Relaxed structures from a DFT study of the reaction Sc (adatom) + Ga (top layer) → Sc (top layer) + Ga (adatom) (incorporation of an adatom) on clean GaN(11-20)

They can include metastable forms and reference structures, such as a clean host or a free molecule. Learned potentials proposed many of the starting structures, and made any amorphous part.

A slab (Ga40H16N40Sc, net moment 1 μB), relaxed in r2SCAN+rVV10 with the first 32 atoms held:
97
Lattice="11.0051 0 0 0 10.3482 0 0 0 22.5" pbc="T T F"
H 3.844 2.071 6
H 9.347 2.071 6
H 1.658 4.658 6
H 7.161 4.658 6
H 3.844 7.245 6
H 9.347 7.245 6
H 1.658 9.832 6
H 7.161 9.832 6
H 1.394 2.281 6.458
H 6.897 2.281 6.458
H 4.109 4.868 6.458
H 9.611 4.868 6.458
H 1.394 7.455 6.458
H 6.897 7.455 6.458
H 4.109 10.042 6.458
H 9.611 10.042 6.458
Ga 0.917 0 7.284
Ga 6.42 0 7.284
N 0.917 1.949 7.284
N 6.42 1.949 7.284
Ga 4.585 2.587 7.284
Ga 10.088 2.587 7.284
N 4.585 4.536 7.284
N 10.088 4.536 7.284
Ga 0.917 5.174 7.284
Ga 6.42 5.174 7.284
N 0.917 7.123 7.284
N 6.42 7.123 7.284
Ga 4.585 7.761 7.284
Ga 10.088 7.761 7.284
N 4.585 9.71 7.284
N 10.088 9.71 7.284
Ga 9.123 5.202 8.833
Ga 3.65 0.027 8.87
Ga 9.134 0.022 8.859
N 3.691 1.975 8.889
N 9.177 1.967 8.875
Ga 1.868 2.617 8.863
Ga 7.348 2.629 8.865
N 1.846 4.563 8.88
N 7.291 4.574 8.927
Ga 3.677 5.21 8.892
N 9.174 7.144 8.885
N 3.693 7.153 8.9
Ga 1.863 7.79 8.869
Ga 7.335 7.773 8.894
N 1.817 9.735 8.888
N 7.31 9.722 8.892
N 6.421 1.965 10.431
Ga 10.121 2.595 10.416
N 10.131 4.548 10.363
Ga 0.942 5.218 10.432
Ga 10.086 7.806 10.439
N 10.07 9.744 10.44
Ga 0.907 0.029 10.453
Ga 6.392 0.012 10.458
N 0.951 1.979 10.454
Ga 4.591 2.626 10.461
N 4.556 4.576 10.52
N 6.416 7.148 10.49
N 0.918 7.164 10.453
Ga 4.578 7.79 10.505
N 4.554 9.744 10.46
Ga 6.4 5.2 10.585
Ga 9.188 5.226 11.868
N 9.177 1.932 12.011
Ga 7.362 2.597 12.022
N 9.13 7.152 12.049
Ga 3.649 0.05 12.096
N 3.68 2 12.071
Ga 1.867 2.63 12.098
N 7.447 4.515 12.086
N 1.779 4.57 12.082
N 3.641 7.173 12.091
Ga 1.832 7.783 12.103
N 1.822 9.737 12.073
N 7.318 9.713 12.074
Ga 9.132 10.342 12.072
Ga 3.65 5.233 12.175
Ga 7.255 7.744 12.165
Ga 0.727 0.156 13.431
Ga 6.226 0.175 13.424
Ga 10.249 2.68 13.37
Ga 4.791 2.796 13.447
Ga 0.666 5.321 13.433
Ga 10.223 7.927 13.418
N 0.918 1.978 13.645
N 6.466 1.999 13.617
N 9.937 4.521 13.596
N 0.862 7.121 13.647
N 10.057 9.736 13.641
N 6.343 7.118 13.699
Ga 4.568 7.954 13.668
N 4.549 9.808 13.652
N 4.402 4.545 13.775
Ga 7.899 4.666 14.146
Sc 5.549 5.769 14.836

A slab (Ga40H16N40Sc, net moment 1 μB), relaxed in r2SCAN+rVV10 with the first 32 atoms held:
97
Lattice="11.0051 0 0 0 10.3482 0 0 0 22.5" pbc="T T F"
H 3.844 2.071 6
H 9.347 2.071 6
H 1.658 4.658 6
H 7.161 4.658 6
H 3.844 7.245 6
H 9.347 7.245 6
H 1.658 9.832 6
H 7.161 9.832 6
H 1.394 2.281 6.458
H 6.897 2.281 6.458
H 4.109 4.868 6.458
H 9.611 4.868 6.458
H 1.394 7.455 6.458
H 6.897 7.455 6.458
H 4.109 10.042 6.458
H 9.611 10.042 6.458
Ga 0.917 0 7.284
Ga 6.42 0 7.284
N 0.917 1.949 7.284
N 6.42 1.949 7.284
Ga 4.585 2.587 7.284
Ga 10.088 2.587 7.284
N 4.585 4.536 7.284
N 10.088 4.536 7.284
Ga 0.917 5.174 7.284
Ga 6.42 5.174 7.284
N 0.917 7.123 7.284
N 6.42 7.123 7.284
Ga 4.585 7.761 7.284
Ga 10.088 7.761 7.284
N 4.585 9.71 7.284
N 10.088 9.71 7.284
Ga 3.646 0.03 8.867
Ga 9.148 0.028 8.869
N 3.689 1.976 8.892
N 9.184 1.973 8.888
Ga 1.857 2.619 8.864
Ga 7.356 2.621 8.867
N 1.815 4.564 8.896
N 7.311 4.565 8.895
Ga 3.648 5.197 8.872
Ga 9.145 5.2 8.87
N 3.687 7.142 8.89
N 9.189 7.146 8.89
Ga 1.855 7.784 8.871
Ga 7.359 7.785 8.872
N 1.818 9.731 8.888
N 7.319 9.731 8.891
N 0.926 1.973 10.439
N 4.57 9.736 10.449
Ga 0.905 0.021 10.455
Ga 6.409 0.017 10.461
N 6.436 1.968 10.452
Ga 4.605 2.611 10.468
Ga 10.097 2.616 10.453
N 4.58 4.563 10.464
N 10.076 4.565 10.451
Ga 0.904 5.208 10.481
Ga 6.418 5.212 10.489
N 0.933 7.158 10.458
N 6.438 7.162 10.463
Ga 4.599 7.79 10.452
Ga 10.099 7.791 10.457
N 10.069 9.742 10.456
N 3.666 1.952 12.047
Ga 3.652 0.007 12.087
Ga 9.157 0.023 12.099
N 9.168 1.97 12.069
Ga 1.848 2.613 12.051
Ga 7.346 2.621 12.065
N 1.83 4.561 12.068
N 7.342 4.557 12.056
Ga 3.663 5.21 12.061
Ga 9.18 5.199 12.086
N 3.672 7.148 12.068
N 9.168 7.146 12.067
Ga 1.841 7.768 12.111
Ga 7.343 7.759 12.119
N 1.834 9.722 12.068
N 7.335 9.731 12.086
Ga 0.741 0.152 13.436
Ga 6.261 0.194 13.449
Ga 10.267 2.756 13.433
Ga 4.801 7.898 13.42
Ga 10.28 7.908 13.43
N 0.936 1.971 13.621
Ga 4.626 2.599 13.588
N 6.412 7.024 13.63
N 4.606 9.719 13.631
N 10.077 9.724 13.649
N 6.42 2.035 13.665
N 4.467 4.537 13.702
N 10.058 4.564 13.668
Ga 0.824 5.274 13.658
N 0.925 7.134 13.653
Sc 6.467 5.072 13.85
Ga 2.853 4.117 14.861

A slab (Ga40H16N40Sc, net moment 1 μB), relaxed in r2SCAN+rVV10 with the first 32 atoms held:
97
Lattice="11.0051 0 0 0 10.3482 0 0 0 22.5" pbc="T T F"
H 3.844 2.071 6
H 9.347 2.071 6
H 1.658 4.658 6
H 7.161 4.658 6
H 3.844 7.245 6
H 9.347 7.245 6
H 1.658 9.832 6
H 7.161 9.832 6
H 1.394 2.281 6.458
H 6.897 2.281 6.458
H 4.109 4.868 6.458
H 9.611 4.868 6.458
H 1.394 7.455 6.458
H 6.897 7.455 6.458
H 4.109 10.042 6.458
H 9.611 10.042 6.458
Ga 0.917 0 7.284
Ga 6.42 0 7.284
N 0.917 1.949 7.284
N 6.42 1.949 7.284
Ga 4.585 2.587 7.284
Ga 10.088 2.587 7.284
N 4.585 4.536 7.284
N 10.088 4.536 7.284
Ga 0.917 5.174 7.284
Ga 6.42 5.174 7.284
N 0.917 7.123 7.284
N 6.42 7.123 7.284
Ga 4.585 7.761 7.284
Ga 10.088 7.761 7.284
N 4.585 9.71 7.284
N 10.088 9.71 7.284
Ga 3.65 0.027 8.87
Ga 9.147 0.024 8.867
N 3.686 1.972 8.887
N 9.187 1.971 8.887
Ga 1.857 2.615 8.868
Ga 7.357 2.617 8.868
N 1.819 4.56 8.89
N 7.311 4.563 8.893
Ga 3.648 5.2 8.873
Ga 9.145 5.203 8.867
N 3.685 7.145 8.89
N 9.193 7.148 8.897
Ga 1.856 7.789 8.872
Ga 7.36 7.789 8.867
N 1.82 9.734 8.888
N 7.314 9.734 8.898
N 6.426 1.974 10.45
Ga 10.11 2.612 10.446
N 10.091 4.564 10.44
N 10.087 9.74 10.44
Ga 0.919 0.027 10.461
Ga 6.402 0.024 10.485
N 0.944 1.98 10.458
Ga 4.593 2.618 10.451
N 4.555 4.566 10.468
Ga 0.922 5.208 10.464
Ga 6.395 5.188 10.483
N 6.416 7.144 10.453
N 0.952 7.157 10.469
Ga 4.58 7.793 10.459
Ga 10.119 7.793 10.47
N 4.566 9.739 10.456
N 9.174 1.96 12.046
N 7.344 4.549 12.037
Ga 9.156 5.194 12.048
Ga 7.36 7.773 12.022
Ga 3.684 0.019 12.113
Ga 9.16 0.011 12.068
N 3.669 1.966 12.06
Ga 1.853 2.621 12.101
Ga 7.356 2.593 12.063
N 1.832 4.567 12.09
Ga 3.678 5.2 12.131
N 3.681 7.145 12.094
N 9.175 7.14 12.055
Ga 1.836 7.784 12.137
N 1.854 9.73 12.074
N 7.337 9.733 12.075
Ga 0.745 0.153 13.426
Ga 4.762 2.716 13.415
Ga 10.256 2.722 13.426
Ga 4.797 7.925 13.424
Ga 0.698 5.322 13.45
N 0.928 1.968 13.648
N 4.644 4.548 13.63
Ga 10.175 7.88 13.58
N 4.627 9.735 13.635
N 10.086 9.735 13.611
Ga 6.381 0.122 13.683
N 6.467 2.02 13.681
N 10.017 4.536 13.65
N 0.884 7.129 13.661
N 6.499 7.135 13.709
Sc 6.536 5.045 13.864
Ga 7.642 8.394 14.875

A slab (Ga40H16N40Sc, net moment 1 μB), relaxed in r2SCAN+rVV10 with the first 32 atoms held:
97
Lattice="11.0051 0 0 0 10.3482 0 0 0 22.5" pbc="T T F"
H 3.844 2.071 6
H 9.347 2.071 6
H 1.658 4.658 6
H 7.161 4.658 6
H 3.844 7.245 6
H 9.347 7.245 6
H 1.658 9.832 6
H 7.161 9.832 6
H 1.394 2.281 6.458
H 6.897 2.281 6.458
H 4.109 4.868 6.458
H 9.611 4.868 6.458
H 1.394 7.455 6.458
H 6.897 7.455 6.458
H 4.109 10.042 6.458
H 9.611 10.042 6.458
Ga 0.917 0 7.284
Ga 6.42 0 7.284
N 0.917 1.949 7.284
N 6.42 1.949 7.284
Ga 4.585 2.587 7.284
Ga 10.088 2.587 7.284
N 4.585 4.536 7.284
N 10.088 4.536 7.284
Ga 0.917 5.174 7.284
Ga 6.42 5.174 7.284
N 0.917 7.123 7.284
N 6.42 7.123 7.284
Ga 4.585 7.761 7.284
Ga 10.088 7.761 7.284
N 4.585 9.71 7.284
N 10.088 9.71 7.284
Ga 3.644 0.032 8.858
Ga 9.15 0.029 8.87
N 3.691 1.975 8.897
N 9.182 1.974 8.886
Ga 1.858 2.613 8.866
Ga 7.353 2.624 8.868
N 1.819 4.559 8.887
N 7.308 4.567 8.896
Ga 3.65 5.195 8.876
Ga 9.142 5.199 8.867
N 3.685 7.143 8.889
N 9.19 7.145 8.891
Ga 1.855 7.79 8.871
Ga 7.36 7.782 8.874
N 1.815 9.736 8.896
N 7.323 9.729 8.888
N 0.926 1.978 10.442
N 10.082 4.567 10.446
N 4.59 9.722 10.438
Ga 0.893 0.029 10.474
Ga 6.426 0.026 10.454
N 6.428 1.972 10.45
Ga 4.599 2.629 10.478
Ga 10.096 2.615 10.451
N 4.563 4.573 10.471
Ga 0.914 5.206 10.455
Ga 6.403 5.204 10.496
N 0.934 7.156 10.457
N 6.442 7.158 10.467
Ga 4.604 7.767 10.451
Ga 10.099 7.792 10.46
N 10.063 9.741 10.461
Ga 3.639 0.02 11.986
N 7.342 4.56 12.049
Ga 9.18 0.023 12.118
N 3.663 1.955 12.057
N 9.153 1.965 12.055
Ga 1.843 2.613 12.073
Ga 7.332 2.629 12.068
N 1.832 4.562 12.065
Ga 3.682 5.181 12.141
Ga 9.148 5.198 12.063
N 3.673 7.146 12.074
N 9.173 7.15 12.075
Ga 1.849 7.777 12.101
Ga 7.342 7.758 12.127
N 1.835 9.723 12.064
N 7.333 9.729 12.088
Ga 6.284 0.216 13.433
Ga 10.249 2.733 13.415
Ga 0.715 5.304 13.436
Ga 4.788 7.864 13.429
Ga 10.281 7.921 13.444
Ga 0.837 0.121 13.593
N 0.912 1.982 13.61
Ga 4.602 2.662 13.649
N 0.931 7.114 13.649
N 6.421 2.033 13.662
N 4.584 4.525 13.661
N 10.026 4.549 13.658
N 6.421 7.077 13.66
N 4.571 9.74 13.656
N 10.117 9.73 13.658
Sc 6.471 5.077 13.877
Ga 3.342 0.54 14.862

A slab (Ga40H16N40Sc, net moment 1 μB), relaxed in r2SCAN+rVV10 with the first 32 atoms held:
97
Lattice="11.0051 0 0 0 10.3482 0 0 0 22.5" pbc="T T F"
H 3.844 2.071 6
H 9.347 2.071 6
H 1.658 4.658 6
H 7.161 4.658 6
H 3.844 7.245 6
H 9.347 7.245 6
H 1.658 9.832 6
H 7.161 9.832 6
H 1.394 2.281 6.458
H 6.897 2.281 6.458
H 4.109 4.868 6.458
H 9.611 4.868 6.458
H 1.394 7.455 6.458
H 6.897 7.455 6.458
H 4.109 10.042 6.458
H 9.611 10.042 6.458
Ga 0.917 0 7.284
Ga 6.42 0 7.284
N 0.917 1.949 7.284
N 6.42 1.949 7.284
Ga 4.585 2.587 7.284
Ga 10.088 2.587 7.284
N 4.585 4.536 7.284
N 10.088 4.536 7.284
Ga 0.917 5.174 7.284
Ga 6.42 5.174 7.284
N 0.917 7.123 7.284
N 6.42 7.123 7.284
Ga 4.585 7.761 7.284
Ga 10.088 7.761 7.284
N 4.585 9.71 7.284
N 10.088 9.71 7.284
Ga 3.647 0.024 8.869
Ga 9.149 0.028 8.869
N 3.688 1.971 8.887
N 9.187 1.974 8.889
Ga 1.86 2.611 8.868
Ga 7.355 2.622 8.869
N 1.825 4.557 8.885
N 7.308 4.566 8.898
Ga 3.657 5.203 8.877
Ga 9.139 5.198 8.865
N 3.69 7.149 8.897
N 9.185 7.144 8.887
Ga 1.862 7.794 8.858
Ga 7.354 7.786 8.875
N 1.812 9.737 8.898
N 7.322 9.732 8.889
Ga 4.6 2.619 10.45
N 10.082 4.563 10.444
Ga 0.911 5.188 10.447
N 0.915 7.142 10.441
Ga 10.083 7.799 10.448
N 4.579 9.737 10.444
Ga 0.903 0.036 10.484
Ga 6.416 0.019 10.463
N 0.937 1.985 10.457
N 6.435 1.972 10.453
Ga 10.105 2.612 10.452
N 4.569 4.567 10.467
Ga 6.409 5.206 10.502
N 6.447 7.158 10.47
Ga 4.614 7.788 10.471
N 10.072 9.744 10.457
N 3.665 1.957 12.047
Ga 1.872 7.79 11.991
Ga 3.662 0.007 12.079
Ga 9.179 0.029 12.109
N 9.179 1.972 12.066
Ga 1.847 2.594 12.107
Ga 7.361 2.621 12.066
N 1.836 4.562 12.069
N 7.35 4.555 12.059
Ga 3.687 5.204 12.124
Ga 9.154 5.188 12.061
N 3.673 7.145 12.065
N 9.173 7.138 12.071
Ga 7.315 7.769 12.142
N 1.836 9.725 12.069
N 7.351 9.735 12.08
Ga 6.258 0.181 13.438
Ga 4.729 2.73 13.421
Ga 10.289 2.717 13.431
Ga 0.743 5.295 13.434
Ga 10.243 7.942 13.413
Ga 4.714 7.864 13.568
N 4.603 9.732 13.614
N 10.097 9.736 13.649
Ga 0.861 0.082 13.667
N 0.941 1.949 13.659
N 6.443 2.015 13.662
N 4.575 4.54 13.657
N 10.062 4.551 13.655
N 6.395 7.068 13.651
N 0.954 7.151 13.663
Sc 6.478 5.111 13.889
Ga 2.174 8.346 14.876

A slab (Ga40H16N40Sc, net moment 1 μB), relaxed in r2SCAN+rVV10 with the first 32 atoms held:
97
Lattice="11.0051 0 0 0 10.3482 0 0 0 22.5" pbc="T T F"
H 3.844 2.071 6
H 9.347 2.071 6
H 1.658 4.658 6
H 7.161 4.658 6
H 3.844 7.245 6
H 9.347 7.245 6
H 1.658 9.832 6
H 7.161 9.832 6
H 1.394 2.281 6.458
H 6.897 2.281 6.458
H 4.109 4.868 6.458
H 9.611 4.868 6.458
H 1.394 7.455 6.458
H 6.897 7.455 6.458
H 4.109 10.042 6.458
H 9.611 10.042 6.458
Ga 0.917 0 7.284
Ga 6.42 0 7.284
N 0.917 1.949 7.284
N 6.42 1.949 7.284
Ga 4.585 2.587 7.284
Ga 10.088 2.587 7.284
N 4.585 4.536 7.284
N 10.088 4.536 7.284
Ga 0.917 5.174 7.284
Ga 6.42 5.174 7.284
N 0.917 7.123 7.284
N 6.42 7.123 7.284
Ga 4.585 7.761 7.284
Ga 10.088 7.761 7.284
N 4.585 9.71 7.284
N 10.088 9.71 7.284
Ga 3.643 0.026 8.868
Ga 9.152 0.031 8.868
N 3.685 1.972 8.89
N 9.192 1.976 8.895
Ga 1.855 2.616 8.871
Ga 7.362 2.624 8.861
N 1.823 4.56 8.888
N 7.308 4.566 8.901
Ga 3.652 5.201 8.876
Ga 9.146 5.197 8.868
N 3.687 7.147 8.891
N 9.189 7.144 8.888
Ga 1.856 7.787 8.871
Ga 7.359 7.781 8.871
N 1.816 9.733 8.891
N 7.32 9.73 8.886
Ga 6.398 0.017 10.44
N 6.414 1.97 10.445
N 10.091 4.564 10.437
N 10.077 9.737 10.447
Ga 0.909 0.029 10.462
N 0.951 1.978 10.464
Ga 4.58 2.628 10.455
Ga 10.122 2.615 10.473
N 4.563 4.571 10.473
Ga 0.92 5.203 10.461
Ga 6.404 5.204 10.504
N 0.94 7.155 10.46
N 6.432 7.156 10.459
Ga 4.594 7.785 10.459
Ga 10.104 7.787 10.453
N 4.56 9.74 10.46
N 9.181 1.964 12.048
Ga 7.388 2.625 11.987
N 7.344 9.73 12.044
Ga 3.64 0.023 12.1
Ga 9.165 0.026 12.081
N 3.676 1.969 12.083
Ga 1.821 2.618 12.131
N 7.342 4.549 12.071
N 1.84 4.56 12.076
Ga 3.677 5.201 12.136
Ga 9.166 5.177 12.061
N 3.67 7.147 12.077
N 9.17 7.134 12.054
Ga 1.848 7.78 12.11
Ga 7.349 7.763 12.097
N 1.827 9.73 12.081
Ga 6.256 0.098 13.411
Ga 4.744 2.758 13.435
Ga 0.713 5.305 13.436
Ga 4.781 7.908 13.427
Ga 10.266 7.897 13.43
Ga 0.722 0.159 13.454
Ga 10.143 2.666 13.645
N 10.044 4.548 13.635
N 10.063 9.706 13.637
N 0.89 1.967 13.657
N 6.478 1.957 13.673
N 4.611 4.557 13.663
N 0.925 7.118 13.651
N 6.442 7.158 13.66
N 4.576 9.735 13.652
Sc 6.5 5.197 13.909
Ga 7.844 2.7 15.024

A slab (Ga40H16N40Sc, net moment 1 μB), relaxed in r2SCAN+rVV10 with the first 32 atoms held:
97
Lattice="11.0051 0 0 0 10.3482 0 0 0 22.5" pbc="T T F"
H 3.844 2.071 6
H 9.347 2.071 6
H 1.658 4.658 6
H 7.161 4.658 6
H 3.844 7.245 6
H 9.347 7.245 6
H 1.658 9.832 6
H 7.161 9.832 6
H 1.394 2.281 6.458
H 6.897 2.281 6.458
H 4.109 4.868 6.458
H 9.611 4.868 6.458
H 1.394 7.455 6.458
H 6.897 7.455 6.458
H 4.109 10.042 6.458
H 9.611 10.042 6.458
Ga 0.917 0 7.284
Ga 6.42 0 7.284
N 0.917 1.949 7.284
N 6.42 1.949 7.284
Ga 4.585 2.587 7.284
Ga 10.088 2.587 7.284
N 4.585 4.536 7.284
N 10.088 4.536 7.284
Ga 0.917 5.174 7.284
Ga 6.42 5.174 7.284
N 0.917 7.123 7.284
N 6.42 7.123 7.284
Ga 4.585 7.761 7.284
Ga 10.088 7.761 7.284
N 4.585 9.71 7.284
N 10.088 9.71 7.284
Ga 3.648 0.025 8.869
Ga 9.146 0.023 8.872
N 3.686 1.972 8.887
N 9.184 1.971 8.889
Ga 1.858 2.614 8.865
Ga 7.354 2.622 8.869
N 1.822 4.558 8.883
N 7.309 4.566 8.901
Ga 3.655 5.201 8.874
Ga 9.139 5.206 8.863
N 3.685 7.145 8.887
N 9.196 7.15 8.9
Ga 1.855 7.789 8.868
Ga 7.36 7.782 8.875
N 1.817 9.734 8.889
N 7.318 9.73 8.891
N 0.93 1.977 10.448
N 10.086 4.557 10.448
Ga 0.913 5.215 10.438
Ga 0.902 0.026 10.455
Ga 6.41 0.017 10.463
N 6.432 1.971 10.452
Ga 4.598 2.617 10.451
Ga 10.1 2.603 10.452
N 4.566 4.565 10.468
Ga 6.404 5.206 10.507
N 0.933 7.159 10.453
N 6.437 7.157 10.459
Ga 4.599 7.784 10.456
Ga 10.101 7.799 10.489
N 4.57 9.736 10.452
N 10.068 9.748 10.462
N 3.656 1.951 12.043
N 1.829 4.546 12.037
Ga 9.131 5.218 12.006
Ga 3.654 0.008 12.092
N 9.17 1.967 12.077
Ga 1.847 2.604 12.081
Ga 7.347 2.617 12.072
N 7.343 4.549 12.075
Ga 3.673 5.207 12.117
N 3.661 7.15 12.059
N 9.178 7.149 12.081
Ga 1.838 7.798 12.098
Ga 7.343 7.76 12.116
N 1.831 9.739 12.065
N 7.334 9.732 12.085
Ga 9.162 10.342 12.122
Ga 0.725 0.134 13.437
Ga 6.24 0.175 13.45
Ga 4.699 2.726 13.43
Ga 10.26 2.714 13.439
Ga 0.806 5.354 13.399
Ga 4.78 7.899 13.422
N 0.924 1.964 13.64
N 0.945 7.147 13.64
N 6.401 7.055 13.614
N 4.581 9.719 13.643
N 6.414 2.008 13.655
N 4.503 4.527 13.674
N 10.086 4.576 13.677
Ga 10.177 7.84 13.685
N 10.078 9.706 13.668
Sc 6.41 5.1 13.909
Ga 9.085 5.783 15.002
